Relaxed structures from a DFT study of these cases:
- an O vacancy with added S near the interface of amorphous Al2O3 on amorphous InGaZnO4
- an O vacancy near the interface of amorphous Al2O3 on amorphous InGaZnO4

They can include metastable forms and reference structures, such as a clean host or a free molecule. Learned potentials proposed many of the starting structures, and made any amorphous part.

A periodic cell (Al52Ga20In20O157SZn20), relaxed in r2SCAN:
270
Lattice="11 0 0 0 11 0 0 0 25.6374" pbc="T T T"
Ga 8.206 3.803 0.164
O 7.605 9.55 0.192
O 0.264 9.854 0.223
In 2.828 4.022 0.533
Zn 6.807 0.244 0.627
Zn 3.546 0.614 0.627
O 5.764 7.309 0.566
O 7.869 5.397 1.103
In 3.74 7.641 1.065
O 1.601 7.81 1.144
O 5.887 3.283 1.162
Ga 5.967 5.456 1.205
In 9.345 9.055 1.22
O 4.034 5.492 1.325
Zn 0.124 2.835 1.528
O 9.224 3.058 1.547
In 0.409 6.167 1.538
O 3.401 9.892 1.546
O 0.396 0.887 1.698
O 3.04 2.24 1.65
Zn 1.519 9.752 1.827
O 5.754 0.383 2.253
O 0.982 4.358 2.369
Ga 5.917 2.176 2.576
O 9.701 7.429 2.692
O 8.869 10.517 2.662
Zn 8.395 5.786 2.931
O 6.308 5.752 3.136
O 4.377 7.852 3.123
Ga 10.463 0.293 3.156
Zn 8.941 2.921 3.443
In 4.457 9.997 3.391
Ga 2.952 2.037 3.465
O 0.48 9.693 3.533
O 1.117 6.677 3.674
O 7.265 2.057 3.829
O 4.689 2.707 3.906
O 3.005 0.34 4.12
Ga 1.368 4.806 4.128
Zn 4.991 4.755 4.119
Ga 10.802 7.959 4.084
O 9.287 4.632 4.247
Zn 2.966 7.152 4.263
In 7.653 0.014 4.431
O 10.129 1.558 4.406
In 6.111 7.47 4.426
O 1.789 2.943 4.52
O 6.183 9.544 4.465
O 3.195 5.224 4.676
Zn 1.729 10.172 5.016
O 7.98 7.028 5.211
O 3.004 8.781 5.252
Ga 5.744 2.409 5.56
O 6.184 4.205 5.625
Zn 0.138 2.699 5.691
O 8.973 10.17 5.84
O 10.812 8.083 5.88
O 0.787 4.788 5.953
In 8.276 5.057 5.982
O 6.722 0.984 6.119
O 5.123 6.806 6.181
In 2.773 3.957 6.423
O 4.144 2.259 6.601
Zn 0.327 6.418 6.83
In 8.782 8.254 6.772
O 1.022 10.671 6.772
In 3.945 8.238 7.025
Zn 2.784 0.827 7.128
In 9.973 0.37 7.199
O 1.497 2.437 7.238
O 9.749 2.489 7.155
Zn 5.664 5.337 7.406
O 4.245 10.342 7.411
O 9.471 6.256 7.465
O 1.853 7.486 7.661
O 7.475 4.432 7.826
Ga 0.917 9.093 7.77
In 6.383 10.823 7.809
O 7.037 8.808 7.868
O 3.989 4.463 8.057
O 10.199 8.948 8.485
O 8.359 0.356 8.564
In 8.043 2.55 8.55
Ga 4.359 2.668 8.562
O 6.031 1.885 8.686
In 0.234 3.041 8.808
O 3.302 1.124 9.134
Zn 8.552 5.523 9.065
O 4.235 8.269 9.144
O 10.862 0.979 9.336
O 5.937 6.051 9.303
O 1.965 9.667 9.308
Ga 3.879 10.158 9.313
Zn 2.242 7.569 9.64
O 9.459 3.828 9.671
In 6.331 8.102 9.69
Zn 1.58 0.446 9.979
O 1.663 3.896 10.017
O 5.641 10.415 10.001
Ga 9.991 7.963 10.087
O 8.325 7.097 10.233
Ga 4.669 5.235 10.332
O 4.499 3.364 10.413
O 0.458 6.941 10.412
In 9.3 0.22 10.54
Zn 5.967 1.423 10.61
O 7.896 1.777 10.728
O 3.168 6.335 10.789
Ga 2.825 2.967 11.194
O 9.746 9.364 11.316
O 2.057 1.357 11.579
In 1.201 5.333 11.613
In 9.149 3.079 11.716
O 3.409 9.315 11.776
O 5.395 5.875 12.021
Zn 7.471 6.365 11.978
Ga 4.222 7.461 11.968
O 5.927 8.399 11.982
Zn 5.081 10.294 12.234
O 5.118 1.219 12.298
O 10.979 3.653 12.283
O 10.056 1.009 12.506
O 8.088 4.656 12.458
O 2.782 4.154 12.577
Ga 0.872 1.226 12.947
Ga 9.808 8.907 13.118
O 8.31 7.754 13.259
Ga 2.304 9.109 13.272
Zn 4.324 4.835 13.419
O 0.555 8.273 13.405
O 3.234 7.345 13.489
O 0.552 5.619 13.633
Ga 5.919 2.009 13.702
O 7.784 2.188 13.765
Ga 6.692 8.444 13.796
O 1.516 10.742 13.832
O 5.858 3.815 14.022
O 6.275 10.204 14.033
Al 0.064 3.991 14.081
Al 7.714 4.072 14.076
O 0.83 2.388 14.325
Al 0.642 6.991 14.642
O 9.519 9.973 14.582
In 9.296 1.083 14.768
O 9.413 3.808 14.826
O 7.433 5.588 15.037
O 3.104 9.239 15.072
O 5.705 7.605 15.208
O 4.103 5.688 15.316
Al 3.626 7.508 15.301
O 5.318 1.443 15.394
O 10.205 7.267 15.609
Al 1.927 10.448 15.577
Al 6.181 10.919 15.649
O 1.966 6.771 15.735
O 3.049 3.382 15.78
Al 5.795 5.7 15.815
O 0.669 4.247 15.991
Al 8.638 6.506 16.006
Al 1.385 2.497 16.052
Al 2.445 5.039 16.055
Al 9.821 9.007 16.088
O 7.823 0.3 16.202
O 2.233 0.986 16.282
O 8.159 8.259 16.298
O 0.478 9.683 16.333
Al 4.573 2.759 16.401
O 10.502 1.87 16.473
Al 9.782 3.575 16.641
O 5.71 4.112 16.767
O 5.513 9.74 16.759
Al 6.498 8.216 16.904
O 8.042 2.817 17.193
O 8.915 5.159 17.152
O 6.632 6.395 17.346
O 3.945 7.654 17.274
Al 7.264 4.344 17.578
Al 7.861 1.163 17.743
O 2.723 10.169 17.695
O 2.505 5.196 17.835
Al 4.175 9.306 17.812
O 4.253 1.948 17.92
O 1.525 2.586 18.034
Al 0.995 9.594 18.044
Al 2.617 1.044 18.129
Al 2.716 6.866 18.317
O 10.302 3.518 18.442
O 10.148 9.094 18.45
O 1.351 7.945 18.502
O 6.438 0.53 18.592
Al 10.854 1.797 18.592
Al 1.138 4.302 18.635
O 9.287 0.829 18.721
O 6.758 8.511 18.669
O 0.835 0.221 18.787
O 0.095 5.744 18.836
Al 7.202 6.798 19.108
Al 9.444 5.026 19.203
Al 10.681 7.434 19.208
O 7.471 4.745 19.284
O 8.935 6.826 19.331
Al 5.079 1.482 19.448
O 4.55 9.343 19.586
Al 9.458 10.298 19.581
Al 6.36 9.974 19.735
O 3.348 0.832 19.873
O 3.426 6.746 19.947
O 5.985 2.813 20.349
O 5.912 6.386 20.259
O 0.415 1.94 20.414
O 1.804 4.295 20.364
O 7.974 10.194 20.436
Al 0.925 0.224 20.677
Al 6.144 4.627 20.689
Al 4.839 7.76 20.703
O 1.97 9.753 20.759
O 5.629 0.359 20.882
O 9.825 4.565 20.886
O 0.118 7.473 20.924
Al 3.675 10.366 20.944
O 10.408 10.364 21.018
Al 2.947 5.478 21.076
O 6.205 8.772 21.39
Al 1.2 3.039 21.489
O 4.363 4.507 21.577
Al 6.617 1.735 21.69
Al 0.077 5.759 21.722
Al 1.626 8.186 21.717
O 3.611 8.432 21.903
Al 7.557 9.646 22.05
O 1.837 6.339 22.147
O 7.158 4.865 22.163
O 8.245 2.363 22.28
O 2.615 2.443 22.444
Al 8.861 4.239 22.401
O 0.947 0.46 22.492
O 0.47 4.072 22.702
O 3.811 10.963 22.708
Al 4.107 3.279 22.834
O 9.659 6.007 22.775
Al 10.587 10.209 22.808
O 9.017 9.072 22.855
O 7.12 0.147 23.02
O 5.532 2.219 23.026
O 0.772 8.87 23.243
Al 2.405 0.858 23.279
O 4.919 6.531 23.328
Al 9.047 7.428 23.442
Al 4.186 8.068 23.528
Al 5.34 0.029 23.626
Al 6.413 5.728 23.551
Al 8.452 1.346 23.752
O 7.407 7.177 23.981
O 9.912 0.391 24.11
O 5.431 9.266 24.117
O 9.302 3.88 24.23
Al 0.097 3.928 24.405
O 4.027 3.406 24.593
O 2.928 8.16 24.717
O 6.513 4.438 24.751
O 2.109 0.489 24.936
Al 5.731 2.746 24.983
Al 1.186 8.475 24.984
Al 6.599 8.324 25.087
O 5.181 0.887 25.18
O 7.527 1.941 25.156
O 0.423 2.439 25.237
Al 0.372 0.662 25.438
O 1.105 4.992 25.42
S 10.124 7.25 25.362

A periodic cell (Al52Ga20In20O157SZn20, charge +2), relaxed in HSE06:
270
Lattice="11 0 0 0 11 0 0 0 25.6374" pbc="T T T"
O 7.601 9.485 0.197
O 0.201 9.849 0.2
In 2.811 3.922 0.459
O 5.855 7.228 0.555
Zn 3.514 0.54 0.692
S 9.26 5.968 0.702
Zn 6.536 10.865 0.815
O 1.533 7.819 0.927
In 3.799 7.645 1.012
O 5.832 3.196 1.107
Ga 5.801 5.345 1.071
O 3.939 5.49 1.223
In 9.353 9.217 1.253
Zn 10.997 2.963 1.416
In 0.594 6.086 1.374
O 9.112 3.539 1.467
O 0.179 1.016 1.559
O 3.037 2.198 1.628
O 3.329 9.798 1.591
Zn 1.448 9.708 1.825
O 5.501 0.372 2.28
O 1.111 4.304 2.285
Ga 5.876 2.14 2.561
O 8.789 10.706 2.614
O 9.49 7.843 2.828
O 6.449 5.627 2.858
Ga 10.407 0.424 3.109
Zn 8.474 6.127 3.143
O 4.41 7.781 3.066
Zn 8.857 3.044 3.4
Ga 2.946 2.066 3.456
O 1.074 6.725 3.506
O 0.451 9.831 3.487
In 4.333 9.945 3.501
O 7.295 2.001 3.684
O 4.69 2.726 3.882
Ga 1.406 4.825 4.045
Zn 5.066 4.765 4.026
Ga 10.818 8.061 4.025
O 2.938 0.374 4.105
O 9.275 4.704 4.235
Zn 2.946 7.142 4.207
O 10.155 1.747 4.29
In 7.626 0.014 4.432
In 6.081 7.471 4.372
O 6.171 9.531 4.376
O 1.816 2.991 4.516
O 3.236 5.246 4.564
Zn 1.675 10.216 5.035
O 7.924 6.99 5.119
O 3.015 8.825 5.118
O 6.204 4.216 5.546
Ga 5.679 2.44 5.578
Zn 0.119 2.777 5.681
O 10.794 8.118 5.806
O 8.973 10.223 5.825
O 0.83 4.885 5.859
In 8.266 5.042 5.983
O 6.656 0.992 6.054
O 5.094 6.843 6.12
In 2.762 3.997 6.375
O 4.108 2.29 6.586
In 8.784 8.279 6.715
Zn 0.322 6.486 6.773
O 1.004 10.702 6.788
In 3.917 8.278 6.962
Zn 2.744 0.893 7.137
O 9.727 2.5 7.146
In 9.958 0.396 7.227
O 1.462 2.523 7.222
O 4.221 10.362 7.339
Zn 5.637 5.396 7.411
O 9.444 6.29 7.386
O 1.855 7.572 7.611
O 7.451 4.454 7.801
O 7.05 8.823 7.811
In 6.391 10.845 7.779
Ga 0.929 9.165 7.851
O 3.977 4.484 7.981
O 10.2 8.946 8.466
O 8.351 0.386 8.56
In 8.036 2.58 8.567
Ga 4.355 2.714 8.561
O 6.027 1.917 8.662
In 0.224 3.051 8.826
Zn 8.556 5.552 9.027
O 3.302 1.149 9.104
O 4.229 8.296 9.066
Ga 3.889 10.183 9.236
O 10.876 0.985 9.327
O 5.917 6.086 9.303
O 1.987 9.706 9.34
Zn 2.269 7.56 9.614
In 6.316 8.135 9.65
O 9.447 3.849 9.655
O 5.654 10.412 9.895
Zn 1.603 0.485 10.019
O 1.63 3.911 10.036
Ga 9.993 7.972 10.081
O 8.325 7.113 10.206
O 4.467 3.413 10.383
Ga 4.693 5.271 10.388
O 0.466 6.947 10.394
In 9.323 0.248 10.552
Zn 6 1.363 10.584
O 7.919 1.794 10.714
O 3.195 6.377 10.8
Ga 2.813 3.007 11.203
O 9.747 9.377 11.298
O 2.072 1.39 11.615
In 1.187 5.348 11.635
In 9.142 3.099 11.726
O 3.397 9.32 11.841
O 5.412 5.898 12.049
Zn 7.494 6.371 11.976
Ga 4.223 7.486 12.001
O 5.911 8.43 11.977
O 5.178 1.215 12.289
O 10.958 3.676 12.303
Zn 5.024 10.305 12.346
O 10.072 1.022 12.481
O 8.087 4.657 12.489
O 2.793 4.199 12.567
Ga 0.874 1.213 12.973
Ga 9.799 8.91 13.097
O 8.293 7.775 13.247
Ga 2.283 9.09 13.314
Zn 4.333 4.85 13.444
O 0.534 8.255 13.421
O 3.241 7.333 13.522
Ga 5.934 2.01 13.717
O 0.574 5.597 13.661
O 7.797 2.186 13.783
Ga 6.674 8.433 13.803
O 1.486 10.721 13.867
O 5.863 3.811 14.051
Al 0.043 3.981 14.104
Al 7.72 4.069 14.107
O 6.243 10.182 14.075
O 0.787 2.37 14.354
O 9.503 9.989 14.554
Al 0.635 6.972 14.658
In 9.284 1.1 14.808
O 9.406 3.799 14.871
O 7.439 5.564 15.093
O 3.061 9.211 15.111
O 5.721 7.582 15.239
Al 3.613 7.483 15.328
O 5.32 1.434 15.4
O 4.101 5.666 15.351
O 10.178 7.244 15.59
Al 1.879 10.413 15.617
Al 6.176 10.911 15.68
O 3.034 3.353 15.803
O 1.952 6.747 15.76
Al 5.795 5.664 15.85
O 0.651 4.225 16.032
Al 9.795 8.982 16.008
Al 1.362 2.477 16.079
Al 2.429 5.012 16.066
Al 8.634 6.483 16.063
O 7.818 0.301 16.229
O 2.187 0.954 16.307
O 8.166 8.246 16.347
Al 4.567 2.739 16.416
O 0.419 9.649 16.381
O 10.484 1.863 16.526
Al 9.79 3.572 16.694
O 5.712 4.082 16.814
O 5.52 9.728 16.796
Al 6.492 8.19 16.927
O 8.057 2.806 17.244
O 8.941 5.149 17.215
O 3.944 7.64 17.271
O 6.653 6.356 17.388
Al 7.279 4.329 17.617
O 2.685 10.128 17.713
Al 7.877 1.148 17.777
O 2.476 5.179 17.835
Al 4.155 9.292 17.808
O 4.237 1.88 17.911
Al 2.585 1.002 18.137
O 1.508 2.553 18.055
Al 0.952 9.548 18.092
Al 2.714 6.843 18.299
O 10.302 3.513 18.543
Al 10.856 1.776 18.627
O 1.353 7.903 18.57
O 10.19 9.063 18.61
O 6.465 0.504 18.652
Al 1.164 4.266 18.676
O 6.741 8.46 18.704
O 0.831 0.191 18.834
O 9.288 0.812 18.777
O 0.141 5.697 19.06
Al 7.222 6.766 19.14
O 7.489 4.682 19.347
Al 9.459 5.025 19.301
Al 10.695 7.415 19.325
Al 5.05 1.427 19.429
O 8.948 6.801 19.363
O 4.553 9.313 19.584
Al 9.473 10.292 19.647
Al 6.379 9.924 19.765
O 3.333 0.794 19.889
O 3.511 6.689 19.883
O 1.99 4.168 20.309
O 5.969 6.337 20.329
O 5.933 2.748 20.372
O 0.446 1.918 20.464
O 7.989 10.123 20.494
Al 4.867 7.728 20.637
Al 0.942 0.197 20.713
Al 6.126 4.572 20.711
O 1.989 9.72 20.823
O 5.576 0.273 20.896
Al 3.701 10.331 20.946
Al 3.008 5.435 21.011
O 9.699 4.766 21.101
O 0.076 7.485 21.059
O 10.407 10.382 21.09
O 6.223 8.709 21.403
Al 1.357 2.986 21.462
Al 6.558 1.61 21.639
O 4.411 4.497 21.615
Al 1.663 8.144 21.728
Al 0.139 5.789 21.875
O 3.665 8.347 21.888
O 8.221 2.156 22.13
O 1.933 6.332 22.062
Al 7.628 9.48 22.09
Al 8.729 3.893 22.264
O 7.113 4.683 22.259
O 0.985 0.411 22.541
O 2.711 2.365 22.483
O 0.629 4.073 22.589
Al 4.184 3.237 22.83
Al 10.618 10.178 22.841
O 3.833 10.861 22.757
O 7.14 0.022 23.017
O 9.108 9.008 22.982
O 5.571 2.119 23.052
Al 2.449 0.795 23.303
O 0.804 8.83 23.317
O 10.354 6.122 23.427
O 5.02 6.479 23.495
Al 4.297 8.024 23.485
Al 6.532 5.72 23.585
Al 5.387 10.912 23.611
Al 8.409 1.209 23.666
Al 9.328 7.433 23.778
O 7.584 7.117 23.918
O 9.305 3.766 23.957
O 9.912 0.4 24.105
O 5.557 9.177 24.088
Al 0.089 4.166 24.238
O 4.168 3.402 24.592
O 3.105 8.304 24.717
O 2.064 0.463 24.968
O 7.516 1.984 25.002
Al 5.71 2.52 25.015
Al 6.696 8.203 25.038
Al 1.412 8.714 24.963
O 0.369 2.596 25.142
O 6.712 4.682 25.057
O 5.19 0.735 25.198
O 1.256 5.04 25.287
Al 0.307 0.785 25.369
Ga 8.266 3.654 25.501
O 9.53 7.495 25.609

A periodic cell (Al52Ga20In20O157SZn20, charge +1, net moment 1 μB), relaxed in HSE06:
270
Lattice="11 0 0 0 11 0 0 0 25.6374" pbc="T T T"
Ga 8.448 3.822 0.156
S 9.918 8.224 0.252
O 7.258 9.528 0.436
In 2.696 3.939 0.471
Zn 6.819 0.369 0.612
O 5.875 7.157 0.644
Zn 3.601 0.54 0.677
O 1.618 7.654 0.901
O 9.164 5.387 1.032
In 3.766 7.538 1.024
Ga 5.769 5.255 1.099
O 5.852 3.222 1.154
In 0.185 6.119 1.154
O 3.925 5.418 1.272
Zn 10.949 2.843 1.521
O 3.35 9.748 1.519
O 0.311 0.886 1.588
O 3.035 2.214 1.613
O 9.008 2.776 1.575
Zn 1.433 9.537 1.755
O 5.561 0.405 2.155
O 0.929 4.383 2.181
In 8.063 8.887 2.176
Ga 5.819 2.145 2.595
O 8.696 10.737 2.75
O 6.43 5.542 2.912
Zn 8.512 5.603 2.874
Ga 10.414 0.269 3.034
O 9.191 7.491 3.125
O 4.395 7.73 3.098
In 4.45 9.895 3.309
Ga 2.882 1.989 3.411
O 0.397 9.657 3.44
Zn 8.832 2.787 3.499
O 0.985 6.71 3.504
O 6.532 9.286 3.788
O 7.104 2.025 3.919
O 4.591 2.702 3.88
Ga 1.321 4.824 3.939
O 3.009 0.278 4.03
Zn 4.981 4.689 4.04
Ga 10.709 7.942 4.056
Zn 2.866 7.134 4.188
O 9.223 4.482 4.307
O 10.111 1.48 4.372
O 1.704 2.945 4.394
In 6.073 7.288 4.392
O 3.155 5.211 4.507
In 7.65 0.025 4.556
Zn 1.694 10.14 4.936
O 3.034 8.785 5.136
Ga 5.653 2.35 5.519
O 7.761 6.923 5.462
Zn 0.057 2.738 5.612
O 6.113 4.158 5.605
O 0.782 4.831 5.79
O 10.758 8.078 5.853
O 8.901 10.143 5.94
O 6.402 0.748 6.031
In 8.252 4.977 6.027
O 4.995 6.791 6.123
In 2.709 3.94 6.28
O 4.046 2.23 6.533
O 0.991 10.644 6.719
Zn 0.322 6.411 6.758
In 8.754 8.201 6.827
In 3.862 8.229 6.994
Zn 2.711 0.822 7.101
O 9.668 2.474 7.114
In 9.959 0.377 7.216
O 1.404 2.474 7.157
Zn 5.585 5.324 7.373
O 4.178 10.302 7.391
O 9.502 6.199 7.459
O 1.831 7.513 7.623
O 7.429 4.421 7.844
Ga 0.88 9.101 7.769
O 3.891 4.434 7.926
O 7.021 8.816 7.924
In 6.338 10.813 7.885
Ga 4.294 2.68 8.482
O 10.174 8.918 8.481
O 8.322 0.382 8.563
O 5.989 1.908 8.616
In 8.016 2.557 8.579
In 0.214 3.036 8.773
O 3.236 1.146 9.072
Zn 8.574 5.498 9.055
O 4.201 8.268 9.121
O 10.834 0.971 9.292
O 5.854 6.027 9.273
O 1.923 9.672 9.302
Ga 3.823 10.148 9.275
Zn 2.219 7.554 9.627
O 9.458 3.796 9.664
In 6.276 8.041 9.678
Zn 1.551 0.458 9.976
O 1.609 3.882 10.016
O 5.549 10.473 9.987
Ga 9.97 7.953 10.093
O 8.309 7.069 10.22
O 4.46 3.37 10.341
Ga 4.654 5.235 10.383
O 0.441 6.936 10.422
In 9.279 0.241 10.534
Zn 5.914 1.488 10.575
O 7.87 1.794 10.724
O 3.158 6.35 10.801
Ga 2.803 2.969 11.159
O 9.722 9.377 11.292
O 2.044 1.363 11.572
In 1.194 5.325 11.616
In 9.141 3.078 11.727
O 3.393 9.322 11.794
O 5.394 5.891 12.027
Zn 7.497 6.367 11.994
Ga 4.205 7.48 11.976
O 5.91 8.416 11.958
Zn 5.064 10.325 12.198
O 5.148 1.248 12.301
O 10.946 3.698 12.307
O 10.07 1.033 12.452
O 2.814 4.162 12.529
O 8.09 4.652 12.477
Ga 0.872 1.23 12.951
Ga 9.809 8.924 13.092
O 8.3 7.791 13.243
Ga 2.303 9.126 13.29
Zn 4.335 4.829 13.434
O 0.553 8.283 13.399
O 3.244 7.365 13.508
Ga 5.954 2.017 13.707
O 0.628 5.611 13.655
O 7.82 2.203 13.78
Ga 6.683 8.473 13.779
O 1.506 10.752 13.85
O 5.88 3.82 14.046
O 6.289 10.227 14.038
Al 0.058 4.008 14.099
Al 7.733 4.087 14.103
O 0.796 2.389 14.335
O 9.534 10.013 14.545
Al 0.673 7.001 14.634
In 9.317 1.122 14.803
O 9.422 3.836 14.864
O 7.455 5.604 15.06
O 3.098 9.253 15.08
O 5.741 7.623 15.216
O 4.129 5.703 15.321
Al 3.645 7.526 15.305
O 5.356 1.463 15.4
O 10.213 7.276 15.566
Al 1.923 10.457 15.596
Al 6.221 10.943 15.652
O 3.067 3.391 15.768
Al 5.82 5.713 15.834
O 1.984 6.789 15.75
O 0.682 4.258 16.009
Al 2.46 5.048 16.039
Al 8.662 6.516 16.028
Al 9.836 9.014 16.007
Al 1.386 2.514 16.058
O 7.859 0.333 16.218
O 2.228 1.001 16.283
O 8.201 8.276 16.324
Al 4.604 2.785 16.392
O 0.461 9.696 16.354
O 10.509 1.903 16.505
Al 9.802 3.604 16.688
O 5.743 4.132 16.795
O 5.559 9.767 16.766
Al 6.528 8.233 16.909
O 8.078 2.848 17.236
O 8.955 5.187 17.183
O 3.982 7.691 17.242
O 6.674 6.408 17.368
Al 7.303 4.377 17.614
O 2.731 10.182 17.681
Al 7.918 1.188 17.764
O 2.52 5.216 17.806
Al 4.197 9.342 17.785
O 4.275 1.953 17.9
O 1.538 2.602 18.027
Al 2.631 1.061 18.116
Al 0.996 9.603 18.064
Al 2.741 6.889 18.251
O 10.324 3.548 18.529
O 1.387 7.954 18.511
O 6.492 0.565 18.613
Al 10.899 1.822 18.63
Al 1.185 4.319 18.637
O 10.225 9.117 18.566
O 6.78 8.519 18.682
O 0.883 0.239 18.811
O 9.336 0.857 18.756
O 0.151 5.747 18.943
Al 7.263 6.821 19.12
O 7.529 4.759 19.333
Al 9.49 5.075 19.293
O 8.987 6.859 19.338
Al 10.735 7.456 19.267
Al 5.109 1.521 19.422
O 4.598 9.391 19.558
Al 9.534 10.342 19.635
Al 6.424 10.004 19.734
O 3.529 6.757 19.838
O 3.37 0.876 19.865
O 1.981 4.244 20.285
O 6.008 6.414 20.309
O 0.502 1.955 20.446
O 5.998 2.841 20.362
O 8.033 10.214 20.457
Al 4.905 7.798 20.595
Al 1.024 0.235 20.695
Al 6.183 4.66 20.742
O 2.083 9.759 20.78
O 5.628 0.383 20.868
Al 3.771 10.433 20.91
Al 3.029 5.5 20.966
O 0.162 7.5 20.979
O 9.752 4.809 21.081
O 10.491 10.419 21.063
Al 1.385 3.048 21.443
O 6.252 8.808 21.363
O 4.443 4.609 21.582
Al 6.589 1.726 21.685
Al 1.729 8.171 21.677
Al 0.149 5.853 21.892
O 3.714 8.31 21.873
O 1.958 6.338 22.069
Al 7.644 9.601 22.053
O 8.281 2.241 22.182
Al 8.816 3.98 22.331
O 7.216 4.8 22.267
O 2.776 2.48 22.439
O 1.091 0.445 22.52
O 0.584 4.066 22.597
O 3.91 10.928 22.707
Al 10.7 10.221 22.829
Al 4.208 3.409 22.863
O 9.117 9.105 22.889
O 7.137 0.112 23.017
O 5.66 2.4 23.047
O 0.873 8.811 23.216
Al 2.552 0.906 23.267
O 10.264 6.232 23.358
Al 4.359 7.959 23.448
O 5.164 6.466 23.547
Al 5.408 10.877 23.649
Al 8.479 1.286 23.715
Al 6.686 5.738 23.682
Al 9.354 7.597 23.767
O 5.57 9.155 24.049
O 9.991 0.436 24.082
O 9.318 3.807 24.077
O 7.668 7.175 24.107
Al 0.111 4.038 24.262
O 4.161 3.541 24.623
O 3.167 8.169 24.666
O 2.225 0.745 24.936
Al 1.478 8.52 24.868
Al 5.774 2.683 24.973
O 5.192 0.861 25.103
O 7.542 1.938 25.083
O 6.778 4.61 25.093
Al 6.62 8.215 25.116
O 0.395 2.579 25.23
O 1.157 5.078 25.225
Al 0.453 0.763 25.369
O 0.642 9.909 25.606
